Relaxed structures: I4/mmm In(001) on Pm-3m Sr3SnO(100)

5 cells of In(001) on 2 of Sr3SnO(100), with [2-10] along [011]; the film is strained by −1.9% and −1.9% in the plane and +4.2% along its normal. The learned potential PET-MAD placed the film on the substrate, for up to three pairs of terminations. DFT then relaxed up to 6 Å on each side of the interface, with the rest of the substrate held and the rest of the film rigid, and the same atoms of each slab alone.

The interface (In25O6Sn6Sr18), relaxed in r2SCAN+rVV10:
55
Lattice="5.1311 5.1311 0 -5.1311 5.1311 0 0 0 38.4" pbc="T T F"
Sr -2.573 5.125 6.548
Sr 2.558 5.125 6.548
Sr -0.008 2.56 6.556
Sr -0.008 7.691 6.556
O -2.569 7.69 6.722
O 2.562 7.69 6.722
Sn -0.002 5.131 9.049
Sn 5.129 5.131 9.049
Sr 2.563 2.562 9.153
Sr 2.563 7.693 9.153
O -2.566 2.566 11.729
Sr 0 2.566 11.729
O 2.566 2.566 11.729
Sr -2.566 5.131 11.729
Sr 2.566 5.131 11.729
Sr 0 7.697 11.729
Sn 0 0 14.294
Sr -2.566 2.566 14.294
Sr 2.566 2.566 14.294
Sn 0 5.131 14.294
O -2.566 2.566 16.847
Sr 0 2.599 16.838
O 2.565 2.566 16.844
Sr -2.599 5.132 16.837
Sr 2.599 5.13 16.839
Sr -0.001 7.663 16.838
Sn -5.13 5.13 19.162
Sn 0 5.132 19.162
Sr -2.566 2.569 19.538
Sr 2.563 2.563 19.544
In -0.091 3.638 21.872
In -3.646 5.042 21.877
In 3.621 5.219 21.861
In 0.087 6.633 21.868
In 2.563 2.568 22.977
In 2.567 7.693 23.329
In 0.133 1.699 24.816
In 1.677 5.005 24.811
In -1.671 5.263 24.791
In -0.126 8.613 24.787
In 2.554 2.601 27.366
In -0.524 3.627 27.366
In -3.603 4.653 27.366
In 3.58 5.679 27.366
In 0.502 6.706 27.366
In 0.499 1.567 29.781
In -2.579 2.593 29.781
In 1.526 4.645 29.781
In -1.553 5.671 29.781
In -0.527 8.75 29.781
In 2.552 2.595 32.204
In -0.527 3.621 32.204
In -3.605 4.647 32.204
In 3.578 5.674 32.204
In 0.499 6.7 32.204

The strained slab of I4/mmm In(001) alone (In25), relaxed in r2SCAN+rVV10:
25
Lattice="5.1311 5.1311 0 -5.1311 5.1311 0 0 0 23.04" pbc="T T F"
In 2.469 2.605 6.416
In -0.609 3.63 6.413
In -3.686 4.654 6.417
In 3.497 5.681 6.423
In 0.417 6.709 6.423
In 0.423 1.576 8.924
In 1.448 4.652 8.927
In -1.631 5.679 8.925
In 2.476 7.734 8.929
In -0.604 8.758 8.93
In 2.545 2.61 11.522
In -0.533 3.636 11.522
In -3.612 4.662 11.522
In 3.571 5.688 11.522
In 0.493 6.715 11.522
In 0.49 1.575 13.937
In -2.588 2.602 13.937
In 1.516 4.654 13.937
In -1.562 5.68 13.937
In -0.536 8.759 13.937
In 2.543 2.604 16.36
In -0.536 3.63 16.36
In -3.615 4.656 16.36
In 3.569 5.683 16.36
In 0.49 6.709 16.36
